Relaxed surfaces of MgCu2 (Fd-3m)

Miller indices refer to the conventional cell with roughly a = 7.0 Å. A slab's termination, or an adsorbate's site, needn't be the most stable one. Unless it was free, the lattice is the bulk crystal's, which may come from another functional.

A (111) slab (12 Cu and 6 Mg atoms), relaxed in r2SCAN with the first 9 atoms held:
18
Lattice="4.92 0 0 -2.46 4.2608 0 0 0 24.865" pbc="T T F"
Mg 3.69 0.71 6.016
Cu 1.23 2.13 6.437
Mg -1.23 3.551 6.954
Cu 0.001 1.421 8.435
Cu 2.459 1.421 8.435
Cu 1.23 3.55 8.435
Mg -1.23 3.551 9.927
Cu 3.69 0.71 10.429
Mg 1.23 2.13 10.931
Cu 2.462 0.001 12.425
Cu 4.918 0.001 12.425
Cu 3.69 2.128 12.425
Mg 1.23 2.13 13.895
Cu -1.23 3.551 14.397
Mg 3.69 0.71 15.038
Cu 1.23 0.731 16.305
Cu 0.018 2.83 16.305
Cu 2.442 2.83 16.305

A (111) slab with Cl added as an adsorbate (1 Cl, 36 Cu and 18 Mg atoms), relaxed in r2SCAN with the first 27 atoms held:
55
Lattice="0 8.5216 0 -7.3799 4.2608 0 0 0 24.865" pbc="T T F"
Cu -4.902 2.83 6.049
Cu -2.478 2.83 6.049
Cu -6.15 4.992 6.049
Cu -1.23 4.992 6.049
Cu -7.362 7.091 6.049
Cu -4.938 7.091 6.049
Cu -2.442 7.091 6.049
Cu -0.018 7.091 6.049
Cu -3.69 9.253 6.049
Mg -1.23 0.71 7.317
Mg -3.69 4.971 7.317
Mg -6.15 9.232 7.317
Cu -6.15 3.551 7.955
Cu -1.23 3.551 7.955
Cu -3.69 7.811 7.955
Mg -3.69 2.13 8.464
Mg -6.15 6.391 8.464
Mg -1.23 6.391 8.464
Cu 0 0 9.927
Cu -1.23 2.13 9.927
Cu -4.92 4.261 9.927
Cu -2.46 4.261 9.927
Cu 0 4.261 9.927
Cu -3.69 6.391 9.927
Cu -4.92 8.522 9.927
Cu -2.46 8.522 9.927
Cu -6.15 10.652 9.927
Mg -3.689 2.13 11.44
Mg -6.153 6.388 11.443
Mg -1.239 6.378 11.434
Cu -1.243 0.732 11.925
Cu -3.684 4.966 11.934
Cu -6.138 9.241 11.944
Mg -6.149 3.55 12.409
Mg -1.241 3.55 12.426
Mg -3.692 7.805 12.421
Cu -0.007 1.427 13.93
Cu -4.911 5.667 13.942
Cu -0.01 5.665 13.923
Cu -6.149 7.803 13.916
Cu -1.239 7.81 13.878
Cu -2.453 1.427 13.961
Cu -3.69 3.547 13.961
Cu -2.459 5.663 13.971
Cu -4.906 9.947 13.954
Mg -1.227 3.548 15.417
Mg -3.686 7.82 15.397
Mg -6.147 12.062 15.363
Cu -6.153 6.384 15.927
Cu -1.187 6.45 15.908
Cu -3.749 10.566 15.979
Mg -6.156 9.211 16.331
Mg -1.168 9.162 16.331
Mg -3.731 5.066 16.392
Cl -2.675 3.301 17.722

A (111) slab with Cl added as an adsorbate (1 Cl, 36 Cu and 18 Mg atoms), relaxed in r2SCAN with the first 27 atoms held:
55
Lattice="0 8.5216 0 -7.3799 4.2608 0 0 0 24.865" pbc="T T F"
Cu -4.902 2.83 6.049
Cu -2.478 2.83 6.049
Cu -6.15 4.992 6.049
Cu -1.23 4.992 6.049
Cu -7.362 7.091 6.049
Cu -4.938 7.091 6.049
Cu -2.442 7.091 6.049
Cu -0.018 7.091 6.049
Cu -3.69 9.253 6.049
Mg -1.23 0.71 7.317
Mg -3.69 4.971 7.317
Mg -6.15 9.232 7.317
Cu -6.15 3.551 7.955
Cu -1.23 3.551 7.955
Cu -3.69 7.811 7.955
Mg -3.69 2.13 8.464
Mg -6.15 6.391 8.464
Mg -1.23 6.391 8.464
Cu 0 0 9.927
Cu -1.23 2.13 9.927
Cu -4.92 4.261 9.927
Cu -2.46 4.261 9.927
Cu 0 4.261 9.927
Cu -3.69 6.391 9.927
Cu -4.92 8.522 9.927
Cu -2.46 8.522 9.927
Cu -6.15 10.652 9.927
Mg -3.693 2.14 11.439
Mg -6.153 6.393 11.448
Mg -1.24 6.39 11.44
Cu -1.202 0.722 11.935
Cu -3.694 4.974 11.941
Cu -6.147 9.202 11.936
Mg -6.146 3.558 12.398
Mg -1.238 3.555 12.421
Mg -3.694 7.805 12.398
Cu -2.459 1.434 13.892
Cu -0.012 5.673 13.893
Cu -1.232 7.812 13.908
Cu -4.921 9.945 13.908
Cu -3.707 3.565 13.968
Cu -7.376 5.685 13.983
Cu -4.925 5.684 13.972
Cu -2.481 5.689 13.967
Cu -6.152 7.805 13.983
Mg -3.695 7.83 15.341
Mg -6.168 12.067 15.343
Mg -1.222 3.546 15.396
Cu -1.203 6.408 15.919
Cu -3.689 10.618 15.917
Cu -6.199 6.423 16.016
Mg -1.299 9.209 16.327
Mg -6.164 9.3 16.327
Mg -3.598 4.922 16.431
Cl -5.191 5.777 17.991

A (111) slab with Cl added as an adsorbate (1 Cl, 36 Cu and 18 Mg atoms), relaxed in r2SCAN with the first 27 atoms held:
55
Lattice="0 8.5216 0 -7.3799 4.2608 0 0 0 24.865" pbc="T T F"
Cu -4.902 2.83 6.049
Cu -2.478 2.83 6.049
Cu -6.15 4.992 6.049
Cu -1.23 4.992 6.049
Cu -7.362 7.091 6.049
Cu -4.938 7.091 6.049
Cu -2.442 7.091 6.049
Cu -0.018 7.091 6.049
Cu -3.69 9.253 6.049
Mg -1.23 0.71 7.317
Mg -3.69 4.971 7.317
Mg -6.15 9.232 7.317
Cu -6.15 3.551 7.955
Cu -1.23 3.551 7.955
Cu -3.69 7.811 7.955
Mg -3.69 2.13 8.464
Mg -6.15 6.391 8.464
Mg -1.23 6.391 8.464
Cu 0 0 9.927
Cu -1.23 2.13 9.927
Cu -4.92 4.261 9.927
Cu -2.46 4.261 9.927
Cu 0 4.261 9.927
Cu -3.69 6.391 9.927
Cu -4.92 8.522 9.927
Cu -2.46 8.522 9.927
Cu -6.15 10.652 9.927
Mg -3.685 2.142 11.433
Mg -6.154 6.393 11.448
Mg -1.238 6.381 11.433
Cu -1.239 0.729 11.932
Cu -3.679 4.965 11.932
Cu -6.17 9.23 11.932
Mg -6.152 3.554 12.418
Mg -1.24 3.556 12.432
Mg -3.694 7.812 12.418
Cu -2.446 1.438 13.949
Cu -0.002 1.424 13.936
Cu -4.908 5.674 13.927
Cu -0.009 5.66 13.949
Cu -6.155 7.811 13.936
Cu -1.236 7.802 13.881
Cu -4.915 9.952 13.881
Cu -3.687 3.555 13.974
Cu -2.462 5.676 13.974
Mg -1.227 3.549 15.419
Mg -3.679 7.81 15.388
Mg -6.143 12.064 15.388
Cu -6.131 6.38 15.925
Cu -1.167 6.503 15.917
Cu -3.756 10.542 15.917
Mg -6.101 9.223 16.324
Mg -1.198 9.194 16.324
Mg -3.77 5.017 16.38
Cl -2.077 4.04 17.759

A (111) slab with Cl added as an adsorbate (1 Cl, 36 Cu and 18 Mg atoms), relaxed in r2SCAN with the first 27 atoms held:
55
Lattice="0 8.5216 0 -7.3799 4.2608 0 0 0 24.865" pbc="T T F"
Cu -4.902 2.83 6.049
Cu -2.478 2.83 6.049
Cu -6.15 4.992 6.049
Cu -1.23 4.992 6.049
Cu -7.362 7.091 6.049
Cu -4.938 7.091 6.049
Cu -2.442 7.091 6.049
Cu -0.018 7.091 6.049
Cu -3.69 9.253 6.049
Mg -1.23 0.71 7.317
Mg -3.69 4.971 7.317
Mg -6.15 9.232 7.317
Cu -6.15 3.551 7.955
Cu -1.23 3.551 7.955
Cu -3.69 7.811 7.955
Mg -3.69 2.13 8.464
Mg -6.15 6.391 8.464
Mg -1.23 6.391 8.464
Cu 0 0 9.927
Cu -1.23 2.13 9.927
Cu -4.92 4.261 9.927
Cu -2.46 4.261 9.927
Cu 0 4.261 9.927
Cu -3.69 6.391 9.927
Cu -4.92 8.522 9.927
Cu -2.46 8.522 9.927
Cu -6.15 10.652 9.927
Mg -3.689 2.131 11.438
Mg -6.151 6.392 11.438
Mg -1.23 6.39 11.438
Cu -1.23 0.74 11.931
Cu -3.664 4.956 11.931
Cu -6.176 9.217 11.931
Mg -6.15 3.551 12.438
Mg -1.23 3.551 12.382
Mg -3.69 7.811 12.438
Cu -4.914 5.678 13.878
Cu -1.23 7.818 13.878
Cu -4.926 9.938 13.878
Cu -2.459 1.424 13.969
Cu -0.001 1.424 13.969
Cu -3.686 3.55 13.969
Cu -2.458 5.678 13.969
Cu -0.002 5.678 13.969
Cu -6.154 7.811 13.969
Mg -1.23 3.551 15.26
Mg -6.15 3.551 15.445
Mg -3.69 7.811 15.445
Cu -6.015 6.313 15.92
Cu -1.23 6.547 15.92
Cu -3.825 10.574 15.92
Mg -1.23 0.749 16.373
Mg -3.656 4.951 16.373
Mg -6.184 9.212 16.373
Cl -1.23 3.551 17.68

A (111) slab with OH added as an adsorbate (36 Cu, 1 H, 18 Mg and 1 O atoms), relaxed in r2SCAN with the first 27 atoms held:
56
Lattice="0 8.5216 0 -7.3799 4.2608 0 0 0 24.865" pbc="T T F"
Cu -4.902 2.83 6.049
Cu -2.478 2.83 6.049
Cu -6.15 4.992 6.049
Cu -1.23 4.992 6.049
Cu -7.362 7.091 6.049
Cu -4.938 7.091 6.049
Cu -2.442 7.091 6.049
Cu -0.018 7.091 6.049
Cu -3.69 9.253 6.049
Mg -1.23 0.71 7.317
Mg -3.69 4.971 7.317
Mg -6.15 9.232 7.317
Cu -6.15 3.551 7.955
Cu -1.23 3.551 7.955
Cu -3.69 7.811 7.955
Mg -3.69 2.13 8.464
Mg -6.15 6.391 8.464
Mg -1.23 6.391 8.464
Cu 0 0 9.927
Cu -1.23 2.13 9.927
Cu -4.92 4.261 9.927
Cu -2.46 4.261 9.927
Cu 0 4.261 9.927
Cu -3.69 6.391 9.927
Cu -4.92 8.522 9.927
Cu -2.46 8.522 9.927
Cu -6.15 10.652 9.927
Mg -3.703 2.147 11.429
Mg -6.153 6.387 11.433
Mg -1.229 6.397 11.446
Cu -1.211 0.706 11.922
Cu -3.683 4.968 11.93
Cu -6.152 9.224 11.943
Mg -1.234 3.558 12.422
Mg -3.694 7.816 12.404
Mg -6.147 3.559 12.458
Cu -2.467 1.429 13.867
Cu -0.002 1.408 13.943
Cu -4.927 5.695 13.917
Cu -0.013 5.687 13.925
Cu -6.163 7.798 13.945
Cu -1.228 7.813 13.931
Cu -4.94 9.964 13.926
Cu -3.704 3.556 13.964
Cu -2.478 5.675 13.961
Mg -1.22 3.529 15.403
Mg -3.715 7.8 15.353
Mg -6.142 3.567 15.511
Cu -1.228 6.403 15.947
Cu -3.661 10.551 15.903
Cu -6.207 6.465 15.967
Mg -6.171 9.22 16.333
Mg -1.351 9.207 16.315
Mg -3.592 4.951 16.378
O -5.44 4.764 17.057
H -5.728 4.617 17.962

A (111) slab with OH added as an adsorbate (36 Cu, 1 H, 18 Mg and 1 O atoms), relaxed in r2SCAN with the first 27 atoms held:
56
Lattice="0 8.5216 0 -7.3799 4.2608 0 0 0 24.865" pbc="T T F"
Cu -4.902 2.83 6.049
Cu -2.478 2.83 6.049
Cu -6.15 4.992 6.049
Cu -1.23 4.992 6.049
Cu -7.362 7.091 6.049
Cu -4.938 7.091 6.049
Cu -2.442 7.091 6.049
Cu -0.018 7.091 6.049
Cu -3.69 9.253 6.049
Mg -1.23 0.71 7.317
Mg -3.69 4.971 7.317
Mg -6.15 9.232 7.317
Cu -6.15 3.551 7.955
Cu -1.23 3.551 7.955
Cu -3.69 7.811 7.955
Mg -3.69 2.13 8.464
Mg -6.15 6.391 8.464
Mg -1.23 6.391 8.464
Cu 0 0 9.927
Cu -1.23 2.13 9.927
Cu -4.92 4.261 9.927
Cu -2.46 4.261 9.927
Cu 0 4.261 9.927
Cu -3.69 6.391 9.927
Cu -4.92 8.522 9.927
Cu -2.46 8.522 9.927
Cu -6.15 10.652 9.927
Mg -3.678 2.142 11.428
Mg -6.152 6.393 11.448
Mg -1.234 6.375 11.428
Cu -1.233 0.725 11.93
Cu -3.689 4.97 11.934
Cu -6.164 9.226 11.93
Mg -6.15 3.551 12.415
Mg -3.69 7.812 12.415
Mg -1.235 3.553 12.461
Cu -2.437 1.438 13.94
Cu -7.371 5.68 13.933
Cu -0.003 5.652 13.94
Cu -6.145 7.804 13.933
Cu -1.228 7.798 13.88
Cu -4.907 9.947 13.88
Cu -3.687 3.547 13.958
Cu -4.9 5.67 13.959
Cu -2.455 5.68 13.958
Mg -3.668 7.805 15.385
Mg -6.133 12.056 15.385
Mg -1.235 3.554 15.51
Cu -6.149 6.391 15.945
Cu -1.137 6.5 15.914
Cu -3.738 10.517 15.914
Mg -6.08 9.216 16.327
Mg -1.181 9.179 16.327
Mg -3.766 5.015 16.396
O -2.229 4.127 17.157
H -1.934 3.957 18.053
